Relaxed point defects in Sn4ZrLuGaO13 (C2/m)

Each is one defect in a periodic cell, named by the atoms that it adds and removes. Nearby atoms may have rearranged, and its site needn't be the most stable one. Unless it was free, the lattice is the bulk crystal's, which may come from another functional.

Lu in place of one O atom (Ga6Lu7O77Sn24Zr6, charge +6, atomic moments summing to 0.8 μB), relaxed in r2SCAN:
120
Lattice="0 -9.6457 0 -3.5717 -4.8229 -12.3553 12.915 -4.8229 0.0532" pbc="T T T"
Sn 9.272 -16.064 -12.273
Sn 9.286 -12.898 -12.256
O 0.462 -9.637 -11.865
O 0.354 -6.448 -11.8
O 0.286 -12.856 -11.745
O 7.355 -16.089 -11.455
O 7.325 -12.882 -11.511
O 7.344 -9.666 -11.486
O -3.125 -12.899 -11.19
O -3.123 -6.42 -11.149
Ga 0.79 -14.489 -10.982
Ga 0.759 -11.217 -10.95
O -3.097 -9.663 -11.022
Sn 6.221 -11.269 -10.861
Ga 0.707 -8.057 -10.913
Sn 6.21 -8.052 -10.895
Sn 6.231 -14.49 -10.826
O 2.509 -14.478 -10.32
O 5.041 -12.875 -10.265
O 2.507 -11.262 -10.334
O 5.044 -9.657 -10.284
O 2.477 -8.033 -10.327
O 5.058 -16.096 -10.227
Lu -1.888 -12.831 -9.564
O -0.511 -11.156 -9.539
O -0.582 -8.043 -9.507
O -0.451 -4.855 -9.52
Lu -2.064 -6.386 -9.361
Sn 3.306 -12.858 -9.206
Sn 3.312 -9.643 -9.23
Sn 3.288 -6.451 -9.211
O 7.227 -14.445 -8.998
O 7.164 -11.287 -9.008
Lu -2.236 -9.625 -8.994
O 7.146 -8.05 -9.019
O 9.773 -16.334 -8.198
O 1.514 -12.837 -8.22
O 1.56 -9.617 -8.213
O 1.483 -6.476 -8.192
O 3.879 -14.483 -8.054
O 9.759 -12.622 -8.073
O 3.928 -11.25 -8.075
O 9.84 -9.512 -8.14
O 3.933 -8.042 -8.076
Zr 7.539 -16.082 -7.786
Zr 7.567 -9.667 -7.818
Zr 7.605 -12.854 -7.679
Sn 0.451 -11.192 -7.581
Sn 0.364 -8.082 -7.552
Sn 0.479 -4.83 -7.578
O -0.829 -12.852 -7.293
O -0.883 -9.674 -7.229
O -0.954 -6.399 -7.181
O 5.844 -12.862 -6.663
O 5.859 -9.654 -6.706
O 5.841 -6.432 -6.687
O 8.277 -14.522 -6.608
Sn 10.224 -7.976 -6.583
O 8.203 -11.18 -6.511
O 8.163 -8.068 -6.469
Sn 10.166 -11.392 -6.167
Sn 4.606 -11.249 -6.11
Sn 4.612 -8.058 -6.127
Sn 4.587 -4.823 -6.104
O 1.147 -11.261 -5.709
O 1.145 -8.046 -5.714
O 1.179 -4.835 -5.728
O 3.461 -12.85 -5.564
O 3.489 -9.642 -5.512
O 3.513 -6.462 -5.488
O 10.209 -9.558 -5.206
O 10.308 -12.998 -5.046
O 10.092 -6.69 -5.008
Sn 8.992 -14.533 -4.724
Zr 1.563 -9.654 -4.432
Zr 1.597 -6.447 -4.439
Zr 1.625 -3.219 -4.431
O 7.634 -13.007 -4.268
O 5.408 -11.23 -4.154
Lu 8.426 -8.237 -4.234
O 5.65 -8.139 -4.236
O 5.344 -4.777 -4.159
O 7.703 -6.29 -4.053
O -0.339 -6.456 -3.885
O -0.287 -3.249 -3.823
O -0.291 -9.662 -3.702
O 2.248 -11.255 -3.232
O 2.244 -8.046 -3.233
O 2.249 -4.845 -3.237
Lu 11.429 -6.487 -3.076
Sn 5.99 -12.855 -2.981
Lu 11.358 -12.841 -3.04
Lu 11.415 -9.681 -3.043
Sn 5.974 -6.387 -3.048
Sn 5.8 -9.71 -2.894
O 9.778 -14.51 -2.763
O 9.897 -11.209 -2.626
O 9.858 -8.112 -2.595
O 7.112 -8.233 -2.237
O 6.899 -11.229 -2.023
O 4.329 -6.505 -1.868
O 6.764 -4.818 -1.879
O 4.284 -3.184 -1.868
O 4.247 -9.635 -1.712
Sn 3.081 -4.828 -1.373
Sn 2.975 -11.283 -1.328
Ga 8.657 -11.266 -1.312
Sn 2.964 -8.031 -1.331
Ga 8.545 -4.851 -1.318
Ga 8.693 -8.1 -1.151
O 12.297 -12.839 -1.112
O 12.332 -9.656 -1.092
O 12.285 -6.491 -1.111
O 1.849 -9.661 -0.753
O 1.904 -6.403 -0.73
O 1.891 -3.257 -0.73
O 8.824 -12.895 -0.397
O 8.786 -6.439 -0.355
O 8.769 -9.708 -0.27
Sn 12.797 -4.844 -0.008

Lu in place of one Sn atom (Ga6Lu7O78Sn23Zr6, charge -1), loosely relaxed in r2SCAN:
120
Lattice="0 -9.6457 0 -3.5717 -4.8229 -12.3553 12.915 -4.8229 0.0532" pbc="T T T"
Sn 9.333 -16.074 -12.299
Sn 9.333 -12.865 -12.299
Sn 9.319 -9.647 -12.291
O 0.418 -12.854 -11.881
O 0.447 -9.647 -11.901
O 0.419 -6.439 -11.881
O 7.406 -16.074 -11.415
O 7.406 -12.864 -11.415
O 7.419 -9.646 -11.389
O -2.96 -12.854 -11.211
O -2.953 -9.647 -11.212
O -2.959 -6.44 -11.211
Ga 0.71 -14.469 -10.988
Ga 0.716 -11.25 -10.98
Ga 0.717 -8.043 -10.98
Sn 6.225 -14.469 -10.86
Sn 6.236 -11.254 -10.844
Sn 6.236 -8.039 -10.844
O 4.977 -16.079 -10.381
O 2.469 -14.47 -10.368
O 4.977 -12.859 -10.381
O 2.474 -11.252 -10.359
O 4.984 -9.646 -10.368
O 2.475 -8.042 -10.359
O -0.538 -11.251 -9.606
O -0.537 -8.044 -9.606
O -0.541 -4.822 -9.608
Lu -2.159 -12.863 -9.208
Sn 3.27 -12.863 -9.234
Lu -2.15 -9.648 -9.208
Sn 3.277 -9.647 -9.225
Lu -2.151 -6.43 -9.211
Sn 3.27 -6.432 -9.234
O 7.025 -14.469 -8.982
O 7.02 -11.253 -8.967
O 7.02 -8.04 -8.967
O 9.53 -16.075 -8.6
O 9.533 -12.862 -8.602
O 9.527 -9.649 -8.599
O 1.506 -12.863 -8.224
O 1.51 -9.647 -8.219
O 1.506 -6.43 -8.224
O 3.934 -14.47 -8.135
O 3.934 -11.256 -8.12
O 3.934 -8.037 -8.12
Zr 7.685 -16.075 -7.781
Zr 7.687 -12.864 -7.782
Zr 7.685 -9.647 -7.766
Sn 0.308 -11.254 -7.601
Sn 0.309 -8.04 -7.601
Sn 0.302 -4.823 -7.602
O -0.929 -12.859 -7.327
O -0.927 -9.647 -7.323
O -0.928 -6.434 -7.327
O 5.852 -12.876 -6.724
O 5.854 -9.646 -6.696
O 5.851 -6.417 -6.723
O 8.242 -14.469 -6.572
O 8.242 -11.261 -6.571
O 8.241 -8.033 -6.572
Sn 4.67 -14.469 -6.158
Sn 4.677 -11.266 -6.147
Sn 4.677 -8.026 -6.147
O 3.455 -12.877 -5.673
O 1.117 -11.25 -5.75
O 1.117 -8.043 -5.75
O 3.454 -6.415 -5.673
O 1.095 -4.823 -5.745
O 3.488 -9.647 -5.623
O 10.294 -12.862 -4.986
O 10.342 -9.646 -5.003
O 10.295 -6.431 -4.986
Sn 9.048 -14.469 -4.709
Sn 9.063 -11.243 -4.709
Sn 9.063 -8.049 -4.709
Zr 1.672 -9.646 -4.519
Zr 1.665 -6.431 -4.53
Zr 1.667 -3.215 -4.53
O 5.389 -11.351 -4.239
O 5.39 -7.941 -4.239
O 5.402 -4.823 -4.191
O 7.851 -12.868 -4.121
O 7.909 -9.646 -4.136
O 7.851 -6.424 -4.121
O -0.171 -9.645 -3.705
O -0.167 -6.435 -3.698
O -0.165 -3.212 -3.699
O 2.314 -11.26 -3.334
O 2.313 -8.033 -3.334
O 2.329 -4.824 -3.343
Sn 6.087 -12.865 -3.078
Lu 11.502 -12.861 -3.097
Lu 11.507 -9.644 -3.106
Sn 6.087 -6.426 -3.078
Lu 11.506 -6.432 -3.1
Lu 6.049 -9.646 -3.045
O 9.892 -14.47 -2.694
O 9.91 -11.257 -2.687
O 9.91 -8.034 -2.688
O 6.883 -4.823 -1.951
O 6.915 -11.371 -1.906
O 6.915 -7.92 -1.906
O 4.35 -6.436 -1.921
O 4.35 -3.211 -1.921
O 4.252 -9.647 -1.831
Sn 3.125 -4.824 -1.459
Sn 3.074 -11.252 -1.43
Sn 3.074 -8.04 -1.43
Ga 8.645 -11.275 -1.318
Ga 8.645 -8.015 -1.319
Ga 8.633 -4.822 -1.321
O 12.267 -12.857 -1.074
O 12.281 -9.646 -1.08
O 12.268 -6.436 -1.075
O 1.86 -9.646 -0.866
O 1.921 -6.419 -0.876
O 1.922 -3.228 -0.876
O 8.943 -12.878 -0.386
O 8.903 -9.645 -0.406
O 8.944 -6.412 -0.386

Ga in place of one O atom (Ga7Lu6O77Sn24Zr6, charge +1), loosely relaxed in r2SCAN:
120
Lattice="0 -9.6457 0 -3.5717 -4.8229 -12.3553 12.915 -4.8229 0.0532" pbc="T T T"
Sn 9.331 -16.069 -12.285
Sn 9.337 -12.87 -12.272
Sn 9.316 -9.645 -12.274
O 0.483 -9.649 -11.951
O 0.423 -12.855 -11.909
O 0.425 -6.442 -11.91
O 7.408 -16.072 -11.403
O 7.414 -12.867 -11.393
O 7.482 -9.646 -11.272
O -2.929 -12.847 -11.227
O -2.958 -9.653 -11.193
O -2.922 -6.441 -11.223
Ga 0.708 -14.472 -11
Ga 0.723 -11.246 -11.006
Ga 0.721 -8.05 -11.005
Sn 6.229 -14.469 -10.851
Sn 6.245 -11.25 -10.842
Sn 6.246 -8.044 -10.839
O 4.975 -16.083 -10.409
O 2.477 -14.472 -10.402
O 4.976 -12.857 -10.406
O 2.479 -11.257 -10.376
O 4.987 -9.648 -10.383
O 2.477 -8.04 -10.374
O -0.523 -11.235 -9.624
O -0.526 -8.061 -9.623
O -0.522 -4.827 -9.615
Sn 3.273 -12.865 -9.262
Sn 3.266 -9.649 -9.267
Sn 3.274 -6.432 -9.261
Lu -2.098 -12.848 -9.247
Lu -2.161 -9.651 -9.187
Lu -2.106 -6.453 -9.234
O 7.021 -14.479 -8.969
O 6.979 -11.265 -8.95
O 6.988 -8.028 -8.946
O 9.538 -16.105 -8.577
O 9.525 -12.849 -8.607
O 9.574 -9.644 -8.646
O 1.527 -12.862 -8.225
O 1.529 -9.649 -8.22
O 1.529 -6.435 -8.225
O 3.936 -14.471 -8.143
O 3.959 -11.245 -8.141
O 3.964 -8.055 -8.144
Zr 7.762 -9.654 -7.912
Zr 7.687 -16.068 -7.783
Zr 7.686 -12.873 -7.785
Sn 0.32 -11.253 -7.612
Sn 0.322 -8.043 -7.613
Sn 0.324 -4.825 -7.609
O -0.916 -12.862 -7.336
O -0.914 -9.646 -7.326
O -0.913 -6.434 -7.336
O 5.843 -12.867 -6.72
O 5.849 -6.433 -6.719
O 8.24 -14.469 -6.566
O 8.254 -11.23 -6.619
O 8.227 -8.083 -6.579
O 5.969 -9.656 -6.499
Sn 4.678 -14.476 -6.169
Sn 4.605 -11.3 -6.179
Sn 4.612 -7.999 -6.182
O 1.133 -11.255 -5.759
O 1.13 -8.037 -5.758
O 3.491 -9.645 -5.667
O 1.105 -4.825 -5.748
O 3.471 -12.891 -5.615
O 3.473 -6.412 -5.614
O 10.347 -16.027 -5.014
O 10.308 -12.847 -5.002
O 10.292 -9.629 -4.977
Sn 9.08 -11.261 -4.754
Sn 9.151 -7.973 -4.78
Sn 9.06 -14.45 -4.712
Ga 6.766 -9.665 -4.694
Zr 1.652 -9.646 -4.532
Zr 1.638 -6.43 -4.523
Zr 1.633 -3.219 -4.523
O 5.561 -11.219 -4.298
O 5.595 -8.087 -4.311
O 5.429 -4.829 -4.212
O 7.849 -12.857 -4.141
O 7.876 -6.439 -4.147
O -0.181 -9.636 -3.702
O -0.199 -6.426 -3.704
O -0.207 -3.205 -3.711
O 2.301 -11.251 -3.341
O 2.308 -8.045 -3.344
O 2.293 -4.822 -3.344
Sn 6.092 -12.86 -3.093
Lu 11.494 -12.858 -3.079
Lu 11.503 -9.641 -3.062
Sn 6.106 -6.439 -3.101
Lu 11.507 -6.411 -3.061
O 9.881 -14.462 -2.726
O 9.859 -11.223 -2.719
O 9.862 -8.046 -2.733
Sn 6.203 -9.647 -2.132
O 4.329 -6.467 -2.011
O 6.896 -4.826 -1.999
O 4.323 -3.187 -2.005
O 4.224 -9.649 -1.796
O 6.913 -11.633 -1.636
O 6.917 -7.655 -1.637
Sn 3.142 -4.828 -1.493
Sn 3.011 -11.275 -1.428
Sn 3.015 -8.02 -1.431
Ga 8.707 -11.318 -1.266
Ga 8.71 -7.97 -1.278
Ga 8.625 -4.821 -1.339
O 12.257 -12.854 -1.063
O 12.261 -9.641 -1.06
O 12.263 -6.44 -1.054
O 1.843 -9.645 -0.886
O 1.913 -6.395 -0.883
O 1.915 -3.257 -0.876
O 9.065 -12.92 -0.396
O 8.904 -9.641 -0.414
O 9.076 -6.371 -0.404

Ga in place of one O atom (Ga7Lu6O77Sn24Zr6, charge +3), loosely relaxed in r2SCAN:
120
Lattice="0 -9.6457 0 -3.5717 -4.8229 -12.3553 12.915 -4.8229 0.0532" pbc="T T T"
Sn -3.534 -4.823 -12.285
O 0.435 -12.857 -11.871
O 0.409 -9.646 -11.881
O 0.435 -6.435 -11.871
O 7.418 -16.083 -11.49
O 7.418 -12.853 -11.49
O 7.422 -9.646 -11.444
O -2.997 -9.647 -11.274
O -2.963 -12.819 -11.189
O -2.962 -6.473 -11.189
Ga 0.727 -14.469 -10.957
Ga 0.728 -11.251 -10.984
Ga 0.728 -8.041 -10.984
Sn 6.261 -14.468 -10.91
Sn 6.251 -11.256 -10.881
Sn 6.252 -8.035 -10.882
O 5.014 -16.072 -10.408
O 2.502 -14.469 -10.382
O 5.014 -12.865 -10.408
O 4.999 -9.645 -10.398
O 2.468 -11.244 -10.331
O 2.467 -8.048 -10.329
O -0.535 -4.822 -9.574
O -0.508 -11.204 -9.547
O -0.508 -8.086 -9.546
Lu -2.162 -9.646 -9.396
Sn 3.321 -12.874 -9.263
Sn 3.322 -6.418 -9.264
Lu -2.157 -12.854 -9.179
Sn 3.296 -9.647 -9.242
Lu -2.157 -6.435 -9.179
O 7.082 -14.468 -9.028
O 7.055 -11.266 -8.999
O 7.054 -8.024 -8.999
O 9.541 -9.645 -8.584
O 9.612 -16.016 -8.504
O 9.613 -12.92 -8.505
O 1.56 -12.915 -8.23
O 1.46 -9.646 -8.188
O 1.561 -6.376 -8.229
O 3.981 -14.468 -8.139
O 3.911 -11.251 -8.114
O 3.911 -8.041 -8.114
Zr 7.697 -16.062 -7.804
Zr 7.698 -12.874 -7.804
Zr 7.671 -9.645 -7.817
Sn 0.436 -11.337 -7.647
Sn 0.438 -7.954 -7.648
Sn 0.314 -4.822 -7.582
O -0.897 -12.834 -7.296
O -0.895 -6.457 -7.297
O 5.87 -12.857 -6.706
O 5.862 -9.645 -6.695
O 5.87 -6.434 -6.706
O 8.252 -11.257 -6.588
O 8.252 -8.034 -6.588
O 8.163 -14.468 -6.528
Sn 4.683 -14.468 -6.165
Sn 4.69 -11.263 -6.162
Sn 4.69 -8.027 -6.162
Ga -1.413 -9.643 -5.9
O 1.158 -11.25 -5.771
O 1.157 -8.042 -5.771
O 1.105 -4.822 -5.722
O 3.493 -12.862 -5.603
O 3.485 -9.645 -5.628
O 3.492 -6.428 -5.604
O 10.284 -15.897 -5.07
O 10.284 -13.04 -5.07
O 10.29 -9.645 -5.046
Sn 9.04 -11.239 -4.752
Sn 9.041 -8.049 -4.753
Sn 8.807 -14.469 -4.611
Zr 1.745 -9.646 -4.551
Zr 1.667 -6.428 -4.507
Zr 1.667 -3.216 -4.507
O 5.388 -11.246 -4.186
O -0.426 -9.646 -4.163
O 5.386 -8.044 -4.186
O 5.468 -4.822 -4.21
O 7.821 -12.786 -4.093
O 7.847 -9.644 -4.106
O 7.819 -6.505 -4.092
O -0.221 -6.492 -3.763
O -0.22 -3.151 -3.761
O 2.247 -11.218 -3.298
O 2.246 -8.072 -3.298
O 2.286 -4.823 -3.315
Lu 11.533 -9.644 -3.175
Sn 6.037 -12.844 -3.062
Sn 6.072 -9.645 -3.078
Sn 6.036 -6.446 -3.061
Lu 11.444 -12.859 -3.022
Lu 11.443 -6.431 -3.022
O 9.886 -11.281 -2.779
O 9.885 -8.009 -2.779
O 9.816 -14.468 -2.706
O 6.86 -11.251 -1.951
O 6.86 -8.039 -1.951
O 6.876 -4.822 -1.99
O 4.349 -9.646 -1.932
O 4.334 -6.43 -1.926
O 4.334 -3.216 -1.927
Ga 8.625 -11.253 -1.364
Sn 3.108 -11.245 -1.423
Sn 3.108 -8.047 -1.423
Ga 8.625 -8.037 -1.364
Sn 3.091 -4.823 -1.434
Ga 8.597 -4.822 -1.282
O 12.302 -9.646 -1.156
O 12.355 -12.92 -1.118
O 12.354 -6.373 -1.117
O 1.93 -6.435 -0.87
O 1.929 -3.211 -0.871
O 1.954 -9.646 -0.812
O 8.942 -9.645 -0.471
O 8.917 -12.847 -0.428
O 8.917 -6.443 -0.427
Sn -0.012 -6.442 -0.058
Sn -0.012 -3.205 -0.058

Ga in place of one O atom (Ga7Lu6O77Sn24Zr6, charge +5), loosely relaxed in r2SCAN:
120
Lattice="0 -9.6457 0 -3.5717 -4.8229 -12.3553 12.915 -4.8229 0.0532" pbc="T T T"
Sn 9.354 -9.647 -12.198
O 0.412 -12.873 -11.86
O 0.411 -6.418 -11.859
O 0.347 -9.646 -11.829
O 7.389 -16.079 -11.456
O 7.389 -12.862 -11.456
O 7.334 -9.647 -11.538
O -3.085 -9.646 -11.215
O -3.057 -12.799 -11.085
O -3.057 -6.493 -11.09
Ga 0.735 -11.272 -10.988
Ga 0.736 -8.02 -10.989
Ga 0.664 -14.468 -10.918
Sn 6.217 -14.471 -10.948
Sn 6.206 -11.263 -10.92
Sn 6.206 -8.032 -10.921
O 2.462 -14.47 -10.376
O 2.482 -11.252 -10.355
O 4.983 -9.647 -10.424
O 2.483 -8.042 -10.357
O 5.039 -16.06 -10.332
O 5.037 -12.881 -10.336
O -0.529 -11.269 -9.568
O -0.527 -8.022 -9.57
Lu -1.976 -9.642 -9.481
O -0.63 -4.818 -9.536
Sn 3.279 -12.879 -9.264
Sn 3.278 -6.416 -9.264
Sn 3.288 -9.647 -9.246
Lu -2.168 -12.829 -9.076
O 7.113 -11.209 -9.064
O 7.112 -8.085 -9.063
Lu -2.175 -6.468 -9.076
O 7.14 -14.471 -9.006
O 9.559 -9.645 -8.498
O 1.526 -12.903 -8.234
O 1.507 -9.646 -8.226
O 1.524 -6.391 -8.236
O 3.975 -14.47 -8.146
O 9.661 -13.145 -8.085
O 3.969 -11.266 -8.148
O 3.969 -8.028 -8.148
Zr 7.55 -16.178 -7.961
O 9.658 -15.77 -8.043
Zr 7.564 -12.763 -7.968
Zr 7.702 -9.647 -7.725
Sn 0.427 -11.297 -7.603
Sn 0.423 -7.996 -7.603
Sn 0.301 -4.824 -7.555
O -0.899 -12.818 -7.255
O -0.874 -9.648 -7.29
O -0.899 -6.471 -7.257
O 5.957 -12.918 -6.723
O 5.868 -9.646 -6.71
O 5.951 -6.378 -6.722
Ga 10.343 -14.498 -6.563
O 8.216 -11.307 -6.632
O 8.217 -7.986 -6.632
Sn 4.646 -14.468 -6.184
Sn 4.653 -11.25 -6.18
Sn 4.648 -8.046 -6.179
O 1.165 -11.257 -5.743
O 3.466 -9.649 -5.665
O 1.167 -8.038 -5.745
O 1.15 -4.824 -5.73
O 3.51 -12.859 -5.648
O 3.51 -6.433 -5.648
O 10.055 -15.803 -5.112
O 10.025 -13.173 -5.147
O 10.213 -9.652 -5.059
Sn 8.965 -11.254 -4.769
Sn 8.972 -8.042 -4.769
Zr 1.688 -9.647 -4.505
Zr 1.669 -6.432 -4.504
Zr 1.67 -3.216 -4.504
O 7.664 -12.784 -4.224
O 5.328 -11.237 -4.215
O 7.771 -9.645 -4.165
O 5.327 -8.053 -4.215
O 7.661 -6.503 -4.244
O 5.37 -4.822 -4.195
Sn 8.718 -14.47 -4.108
O -0.256 -9.646 -3.853
O -0.229 -6.445 -3.771
O -0.227 -3.21 -3.77
O 2.283 -11.256 -3.286
O 2.283 -8.038 -3.287
O 2.311 -4.825 -3.307
Lu 11.473 -9.649 -3.165
Sn 5.941 -12.825 -3.087
Sn 6.005 -9.645 -3.099
Sn 5.942 -6.465 -3.091
Lu 11.538 -6.424 -3.06
Lu 11.54 -12.874 -3.045
O 9.82 -11.363 -2.835
O 9.82 -7.94 -2.83
O 9.901 -14.469 -2.499
O 7.061 -4.825 -2.205
O 6.821 -11.255 -2.002
O 6.825 -8.033 -2.008
O 4.317 -9.646 -1.922
O 4.338 -6.415 -1.855
O 4.338 -3.231 -1.853
Ga 8.574 -11.25 -1.412
Sn 3.08 -11.243 -1.398
Sn 3.081 -8.049 -1.399
Ga 8.575 -8.046 -1.409
Sn 3.054 -4.823 -1.406
O 12.329 -12.899 -1.085
O 12.255 -9.648 -1.14
O 12.327 -6.392 -1.089
Ga 8.59 -4.825 -1.115
O 1.914 -9.646 -0.774
O 1.904 -6.437 -0.829
O 1.903 -3.211 -0.831
O 8.921 -9.649 -0.517
O 8.799 -12.8 -0.389
O 8.798 -6.495 -0.388
Sn 12.879 -11.261 0.015
Sn 12.876 -8.032 0.011

Ga in place of one O atom (Ga7Lu6O77Sn24Zr6, charge -1), loosely relaxed in r2SCAN:
120
Lattice="0 -9.6457 0 -3.5717 -4.8229 -12.3553 12.915 -4.8229 0.0532" pbc="T T T"
Sn 9.328 -16.069 -12.3
Sn 9.342 -9.647 -12.281
O 0.443 -12.862 -11.883
O 0.464 -9.646 -11.901
O 0.443 -6.429 -11.881
O 7.367 -16.062 -11.458
O 7.363 -12.876 -11.467
O 7.418 -9.647 -11.374
O -2.935 -12.848 -11.225
O -2.964 -9.646 -11.205
O -2.938 -6.447 -11.227
Ga 0.715 -14.468 -10.961
Ga 0.73 -11.251 -10.983
Ga 0.734 -8.041 -10.984
Sn 6.169 -14.469 -10.882
Sn 6.202 -11.256 -10.887
Sn 6.199 -8.036 -10.893
O 4.944 -16.089 -10.372
O 4.939 -12.847 -10.382
O 4.97 -9.647 -10.357
O 2.461 -14.469 -10.314
O 2.47 -11.253 -10.318
O 2.473 -8.039 -10.319
O -0.524 -11.258 -9.609
O -0.52 -8.037 -9.611
O -0.542 -4.821 -9.587
Lu -2.158 -12.853 -9.227
Sn 3.264 -12.857 -9.191
Lu -2.129 -9.645 -9.228
Sn 3.284 -9.646 -9.192
Lu -2.15 -6.441 -9.232
Sn 3.265 -6.433 -9.19
O 6.972 -14.457 -9.026
O 6.958 -11.299 -9.027
O 6.954 -7.996 -9.032
O 9.516 -16.054 -8.666
O 9.523 -12.878 -8.654
O 9.494 -9.65 -8.739
O 1.498 -12.874 -8.171
O 1.517 -9.647 -8.193
O 1.5 -6.419 -8.171
O 3.951 -14.467 -8.093
O 3.941 -11.254 -8.075
O 3.939 -8.038 -8.075
Zr 7.628 -9.646 -7.964
Zr 7.66 -16.045 -7.859
Zr 7.673 -12.881 -7.837
Sn 0.31 -11.252 -7.594
Sn 0.311 -8.042 -7.594
Sn 0.259 -4.824 -7.552
O -0.963 -12.837 -7.326
O -0.927 -9.647 -7.333
O -0.959 -6.457 -7.33
O 8.309 -11.235 -6.804
O 8.313 -8.044 -6.833
O 5.886 -12.85 -6.664
O 5.914 -9.643 -6.67
O 5.884 -6.437 -6.67
O 8.248 -14.472 -6.625
Sn 4.701 -11.24 -6.094
Sn 4.701 -8.047 -6.095
Sn 4.693 -4.82 -6.126
O 1.104 -11.247 -5.734
O 1.105 -8.047 -5.733
O 1.093 -4.825 -5.713
O 3.496 -12.854 -5.607
O 3.494 -9.645 -5.593
O 3.498 -6.433 -5.609
O 10.737 -9.661 -5.166
Sn 9.289 -11.298 -5.053
Sn 9.284 -7.974 -5.088
O 10.373 -15.958 -5.02
O 10.369 -12.968 -5.015
Sn 8.978 -14.462 -4.698
Zr 1.611 -9.648 -4.489
Zr 1.672 -6.443 -4.506
Zr 1.668 -3.207 -4.506
O 5.358 -4.818 -4.162
O 7.834 -12.924 -4.105
O 5.44 -11.225 -4.136
O 5.435 -8.055 -4.136
O 7.83 -6.354 -4.112
O -0.15 -3.146 -3.652
O -0.202 -9.658 -3.612
O -0.139 -6.512 -3.647
Ga 8.476 -9.609 -3.484
O 2.332 -11.243 -3.325
O 2.334 -8.054 -3.324
O 2.289 -4.823 -3.324
Sn 6.1 -12.869 -3.07
Lu 11.59 -9.657 -3.133
Sn 6.099 -6.415 -3.069
Lu 11.436 -12.858 -3.021
Lu 11.429 -6.447 -3.024
Sn 6.056 -9.64 -2.855
O 9.868 -14.474 -2.667
O 9.929 -8.214 -2.457
O 9.981 -11.127 -2.444
O 4.322 -6.423 -1.951
O 6.819 -4.819 -1.899
O 4.324 -3.22 -1.949
O 4.326 -9.645 -1.847
O 6.766 -11.451 -1.719
O 6.755 -7.827 -1.707
Sn 3.111 -4.822 -1.451
Sn 3.096 -11.27 -1.429
Sn 3.096 -8.021 -1.429
Ga 8.572 -4.824 -1.342
Ga 8.559 -11.286 -1.243
Ga 8.539 -8.01 -1.214
O 12.371 -9.646 -1.101
O 12.271 -6.421 -1.05
O 12.275 -12.875 -1.047
O 1.928 -9.646 -0.862
O 1.931 -6.424 -0.851
O 1.931 -3.221 -0.852
O 8.889 -12.905 -0.384
O 8.895 -6.387 -0.384
O 8.696 -9.653 -0.304
Sn 12.9 -8.048 0.053
